Relaxed point defects in Mg2Cd3Se5 (I-4m2)

Each is one defect in a periodic cell, named by the atoms that it adds and removes. Nearby atoms may have rearranged, and its site needn't be the most stable one. Unless it was free, the lattice is the bulk crystal's, which may come from another functional.

Ag in place of one Mg atom (AgCd15Mg9Se25, charge -1), relaxed in r2SCAN+rVV10:
50
Lattice="8.5453 4.2727 0 4.2727 -8.5453 0 2.1363 2.1363 -15.013" pbc="T T T"
Se 6.403 -4.268 -13.462
Se 10.676 -4.261 -13.458
Se 6.399 0.007 -13.413
Se 10.685 0.015 -13.435
Se 10.664 4.273 -13.438
Mg 8.538 -4.268 -12.058
Mg 4.255 0.007 -12.033
Mg 8.545 0.007 -12.036
Mg 12.826 0.01 -12.044
Mg 8.527 4.285 -12.041
Se 4.269 -2.131 -10.618
Se 8.545 -2.136 -10.63
Se 12.822 -2.123 -10.621
Se 4.254 2.148 -10.623
Se 8.537 2.148 -10.624
Cd 6.413 -2.145 -9.061
Cd 10.682 -2.115 -9.063
Cd 6.397 2.139 -9.067
Cd 10.674 2.158 -9.059
Cd 6.404 -6.399 -9.035
Se 6.399 -4.261 -7.497
Se 10.682 -4.262 -7.543
Se 2.135 0.006 -7.5
Se 6.41 -0.002 -7.53
Se 10.669 0.021 -7.523
Cd 8.535 0.013 -5.955
Cd 4.252 -4.292 -5.931
Cd 8.562 -4.283 -5.948
Cd 4.283 0.038 -5.938
Cd 8.526 4.303 -5.945
Se 4.201 -6.408 -4.425
Se 4.268 -2.124 -4.41
Se 8.512 -2.123 -4.406
Se 8.568 2.144 -4.403
Se 4.339 2.15 -4.431
Ag 6.41 -6.411 -2.968
Mg 2.149 -2.148 -2.96
Mg 6.388 -2.111 -2.96
Mg 10.661 -2.145 -2.997
Mg 6.418 2.161 -2.996
Se 6.399 0.036 -1.553
Se 10.672 -0.021 -1.551
Se 10.673 -4.265 -1.546
Se 6.394 -4.194 -1.53
Se 2.137 -0.069 -1.525
Cd 4.286 -4.247 -0.009
Cd 8.508 -4.25 -0.021
Cd 0.019 -0.006 -0.022
Cd 4.245 -0.01 -0.002
Cd 8.534 0.007 -0.004

Ag in place of one Mg atom (AgCd15Mg9Se25, charge +1, atomic moments summing to 1.4 μB), relaxed in r2SCAN+rVV10:
50
Lattice="8.5453 4.2727 0 4.2727 -8.5453 0 2.1363 2.1363 -15.013" pbc="T T T"
Cd 6.389 -2.142 -15.007
Cd 6.432 2.144 -15.011
Cd 10.685 2.138 -14.993
Se 10.68 -4.269 -13.458
Se 6.41 0.003 -13.463
Se 10.666 -0.013 -13.466
Se 10.694 4.296 -13.473
Se 6.402 -4.269 -13.447
Mg 8.551 4.284 -12.051
Mg 8.546 -4.269 -12.036
Mg 4.274 0 -12.034
Mg 8.541 -0.003 -12.029
Mg 12.802 -0.01 -12.036
Se 4.268 -2.139 -10.62
Se 8.541 -2.136 -10.61
Se 12.812 -2.14 -10.612
Se 4.288 2.14 -10.62
Se 8.556 2.149 -10.626
Cd 6.418 -6.411 -9.078
Cd 6.403 -2.154 -9.059
Cd 10.675 -2.151 -9.055
Cd 6.425 2.145 -9.065
Cd 10.686 2.137 -9.059
Se 6.415 -4.291 -7.495
Se 10.688 -4.28 -7.478
Se 2.132 0.01 -7.5
Se 6.409 0.004 -7.517
Se 10.673 -0.007 -7.508
Cd 4.266 -4.27 -5.974
Cd 4.276 -0.005 -5.975
Cd 8.539 -0.003 -5.968
Cd 8.537 -4.287 -5.939
Cd 8.56 4.279 -5.937
Se 4.208 -6.39 -4.375
Se 4.273 -2.137 -4.418
Se 8.527 -2.141 -4.407
Se 4.358 2.109 -4.373
Se 8.568 2.134 -4.405
Ag 6.422 -6.4 -3.043
Mg 2.152 -2.142 -3.004
Mg 6.397 -2.126 -3.007
Mg 10.628 -2.118 -2.956
Mg 6.477 2.122 -2.942
Se 6.39 -4.262 -1.562
Se 10.683 -4.268 -1.566
Se 2.158 0.002 -1.568
Se 6.423 -0.024 -1.551
Se 10.674 0.024 -1.552
Cd 4.272 -8.515 -0.015
Cd 8.548 -4.289 -0.016

Ag in place of one Mg atom (AgCd15Mg9Se25, charge +3), loosely relaxed in r2SCAN+rVV10:
50
Lattice="8.5453 4.2727 0 4.2727 -8.5453 0 2.1363 2.1363 -15.013" pbc="T T T"
Cd 10.832 2.11 -14.987
Cd 6.585 2.17 -14.996
Cd 10.848 -2.105 -14.864
Cd 14.61 -2.07 -14.713
Se 6.455 0.04 -13.484
Se 10.723 4.263 -13.464
Se 10.745 -4.279 -13.427
Se 6.474 -4.162 -13.433
Se 10.786 0.048 -13.379
Mg 4.326 0.022 -12.066
Mg 8.613 -4.249 -12.011
Mg 8.6 -0.009 -12.045
Mg 8.594 4.233 -11.99
Mg 12.91 0.054 -11.948
Se 4.269 2.138 -10.662
Se 4.247 -2.064 -10.598
Se 8.522 -2.115 -10.604
Se 12.84 -2.139 -10.641
Se 8.521 2.103 -10.599
Cd 6.435 -6.506 -9.12
Cd 10.702 -2.16 -9.125
Cd 6.379 -2.073 -9.072
Cd 6.36 2.024 -9.102
Cd 10.662 2.115 -9.07
Se 6.339 -4.313 -7.633
Se 10.652 -4.344 -7.603
Se 10.579 -0.032 -7.551
Se 2.087 -0.024 -7.491
Se 6.331 0.005 -7.41
Cd 8.487 -3.826 -6.329
Cd 4.22 -4.332 -6.114
Cd 8.468 4.133 -6.031
Cd 4.172 -0.161 -5.933
Cd 8.511 0.047 -5.922
Se 12.619 -2.204 -4.615
Se 4.303 -2.306 -4.437
Se 8.568 -2.143 -4.408
Se 8.437 2.143 -4.319
Se 3.827 1.509 -3.709
Mg 2.156 -2.111 -3.09
Ag 5.825 -5.808 -2.997
Mg 6.426 -2.139 -3.035
Mg 10.679 -2.086 -2.957
Mg 6.365 2.053 -2.801
Se 2.611 0.268 -1.986
Se 10.721 -4.249 -1.589
Se 10.757 0.078 -1.595
Se 6.568 -0.101 -1.513
Se 6.588 -4.079 -1.388
Cd 4.329 -4.219 -0.04

Ag in place of one Mg atom (AgCd15Mg9Se25, atomic moments summing to 0.7 μB), relaxed in r2SCAN+rVV10:
50
Lattice="8.5453 4.2727 0 4.2727 -8.5453 0 2.1363 2.1363 -15.013" pbc="T T T"
Cd 10.673 2.143 -14.992
Se 6.407 -4.266 -13.466
Se 10.664 -4.264 -13.467
Se 6.402 0.004 -13.466
Se 10.667 -0.006 -13.45
Se 10.676 4.292 -13.453
Mg 8.536 -4.262 -12.042
Mg 4.268 0.004 -12.04
Mg 8.531 0.008 -12.036
Mg 12.814 0.003 -12.047
Mg 8.529 4.287 -12.049
Se 4.268 -2.132 -10.622
Se 8.533 -2.128 -10.616
Se 12.812 -2.129 -10.622
Se 4.269 2.145 -10.626
Se 8.544 2.153 -10.623
Cd 6.407 -6.4 -9.058
Cd 10.675 -2.127 -9.058
Cd 6.405 2.148 -9.063
Cd 10.681 2.153 -9.053
Cd 6.399 -2.14 -9.048
Se 6.406 -4.275 -7.492
Se 10.682 -4.265 -7.501
Se 2.132 0.017 -7.496
Se 6.39 0.015 -7.509
Se 10.685 0.009 -7.507
Cd 8.537 0.011 -5.973
Cd 4.269 -4.279 -5.931
Cd 8.544 -4.28 -5.933
Cd 4.261 0.027 -5.93
Cd 8.543 4.294 -5.932
Se 4.198 -6.4 -4.367
Se 4.267 -2.126 -4.405
Se 8.519 -2.118 -4.416
Se 4.348 2.147 -4.363
Se 8.564 2.137 -4.41
Ag 6.409 -6.4 -2.973
Mg 2.141 -2.182 -2.988
Mg 6.397 -2.072 -2.996
Mg 10.624 -2.138 -2.968
Mg 6.464 2.154 -2.958
Se 6.399 -4.189 -1.593
Se 2.135 -0.065 -1.588
Se 10.676 -4.262 -1.548
Se 6.412 0.028 -1.544
Se 10.663 -0.016 -1.546
Cd 4.285 -8.535 -0.025
Cd 4.275 -4.271 -0.025
Cd 8.521 -4.268 -0.026
Cd 4.256 0.009 -0.02

Ag in place of one Mg atom (AgCd15Mg9Se25, charge +2, atomic moments summing to 0.7 μB), loosely relaxed in r2SCAN+rVV10:
50
Lattice="8.5453 4.2727 0 4.2727 -8.5453 0 2.1363 2.1363 -15.013" pbc="T T T"
Cd 10.833 2.1 -14.958
Cd 10.811 -2.108 -14.886
Cd 14.563 -2.082 -14.721
Se 6.417 0.068 -13.476
Se 10.707 4.265 -13.45
Se 10.727 -4.284 -13.438
Se 6.442 -4.182 -13.43
Se 10.768 0.026 -13.369
Mg 8.567 0.007 -12.052
Mg 8.592 -4.254 -12.024
Mg 4.304 0.04 -12.044
Mg 8.567 4.238 -11.992
Mg 12.88 0.044 -11.937
Se 4.259 -2.067 -10.604
Se 8.519 -2.117 -10.628
Se 12.839 -2.147 -10.625
Se 8.53 2.11 -10.602
Se 4.266 2.152 -10.646
Cd 6.433 -6.496 -9.097
Cd 10.681 -2.159 -9.122
Cd 6.388 -2.08 -9.07
Cd 6.372 2.049 -9.097
Cd 10.668 2.129 -9.069
Se 6.363 -4.307 -7.609
Se 10.668 -4.334 -7.582
Se 10.591 -0.028 -7.559
Se 2.13 -0.027 -7.486
Se 6.365 0.008 -7.43
Cd 8.506 -3.846 -6.285
Cd 4.222 -4.366 -6.114
Cd 8.508 4.127 -6.031
Cd 4.227 -0.165 -5.925
Cd 8.53 0.025 -5.924
Se 12.597 -2.226 -4.608
Se 4.325 -2.328 -4.452
Se 8.548 -2.145 -4.378
Se 8.47 2.129 -4.331
Se 3.911 1.564 -3.798
Mg 2.189 -2.105 -3.115
Ag 5.799 -5.836 -2.974
Mg 6.408 -2.155 -2.999
Mg 10.678 -2.069 -2.957
Mg 6.388 2.034 -2.828
Se 2.678 0.313 -2.081
Se 10.694 -4.256 -1.61
Se 10.742 0.097 -1.59
Se 6.588 -0.095 -1.506
Se 6.53 -4.089 -1.362
Cd 4.291 -4.203 0
Cd 4.448 0.042 -0.013
